Relaxed crystal structures

Cu16ScIn7Al8Se16S16 (P1), relaxed in r2SCANh:
{"group": "P1", "cell": {"a": 12.403, "b": 12.4, "c": 11.071, "alpha": 116.51, "beta": 116.57, "gamma": 78.68}, "sites": [["Cu", "1a", 0.0002, 0.5014, 0.2515], ["Cu", "1a", 0.2508, 0.9813, 0.8539], ["Cu", "1a", 0.4976, 0.7508, 0.3707], ["Cu", "1a", 0.7504, 0.2348, 0.9779], ["Cu", "1a", 0.001, 0.0018, 0.5005], ["Cu", "1a", 0.2502, 0.4879, 0.1034], ["Cu", "1a", 0.5006, 0.2517, 0.6259], ["Cu", "1a", 0.7485, 0.7351, 0.2277], ["Cu", "1a", 0.0025, 0.5041, 0.7527], ["Cu", "1a", 0.25, 0.9835, 0.3476], ["Cu", "1a", 0.5004, 0.7508, 0.875], ["Cu", "1a", 0.7521, 0.2372, 0.4796], ["Cu", "1a", 0.0014, 0.0008, -0.0002], ["Cu", "1a", 0.2495, 0.4858, 0.6051], ["Cu", "1a", 0.4996, 0.2519, 0.1246], ["Cu", "1a", 0.7493, 0.7347, 0.7263], ["Sc", "1a", 0.2499, 0.764, 0.9905], ["In", "1a", 0.7504, 0.005, 0.1123], ["In", "1a", 0.2504, 0.2562, 0.2383], ["In", "1a", 0.7496, 0.5046, 0.3623], ["In", "1a", 0.2497, 0.7551, 0.4875], ["In", "1a", 0.7508, 0.0054, 0.6135], ["In", "1a", 0.2501, 0.254, 0.7374], ["In", "1a", 0.7498, 0.5042, 0.8625], ["Al", "1a", 0.5032, 0.0037, 0.2312], ["Al", "1a", 1.0004, 0.2506, 0.3542], ["Al", "1a", 0.4996, 0.5012, 0.4783], ["Al", "1a", 0.9996, 0.7492, 0.6029], ["Al", "1a", 0.4996, 0.0003, 0.7282], ["Al", "1a", 1.0005, 0.251, 0.854], ["Al", "1a", 0.4992, 0.5006, 0.9791], ["Al", "1a", 0.9974, 0.7502, 0.1041], ["Se", "1a", 0.3826, 0.1173, 0.366], ["Se", "1a", 0.1208, 0.6223, 0.7247], ["Se", "1a", 0.8837, 0.3682, 0.4929], ["Se", "1a", 0.6184, 0.8678, 0.8439], ["Se", "1a", 0.3815, 0.6165, 0.6157], ["Se", "1a", 0.1192, 0.1183, 0.9698], ["Se", "1a", 0.8818, 0.8662, 0.7405], ["Se", "1a", 0.6184, 0.3677, 0.0938], ["Se", "1a", 0.3812, 0.1151, 0.8655], ["Se", "1a", 0.1174, 0.6179, 0.2195], ["Se", "1a", 0.8823, 0.3663, 0.9912], ["Se", "1a", 0.6185, 0.8694, 0.3453], ["Se", "1a", 0.3782, 0.6193, 0.1096], ["Se", "1a", 0.1193, 0.1171, 0.4681], ["Se", "1a", 0.8802, 0.8668, 0.2417], ["Se", "1a", 0.6181, 0.3683, 0.5938], ["S", "1a", 0.117, 0.8769, 0.6154], ["S", "1a", 0.387, 0.8853, 0.9947], ["S", "1a", 0.6174, 0.1271, 0.7405], ["S", "1a", 0.8832, 0.1334, 0.1154], ["S", "1a", 0.1181, 0.3774, 0.8655], ["S", "1a", 0.3818, 0.3847, 0.2396], ["S", "1a", 0.6174, 0.6264, 0.9902], ["S", "1a", 0.8813, 0.6334, 0.3645], ["S", "1a", 0.1147, 0.8748, 0.1139], ["S", "1a", 0.3817, 0.8836, 0.4894], ["S", "1a", 0.62, 0.1299, 0.2421], ["S", "1a", 0.8829, 0.134, 0.6158], ["S", "1a", 0.118, 0.3776, 0.3666], ["S", "1a", 0.3823, 0.383, 0.7403], ["S", "1a", 0.6162, 0.6278, 0.4885], ["S", "1a", 0.8812, 0.6335, 0.8649]]}
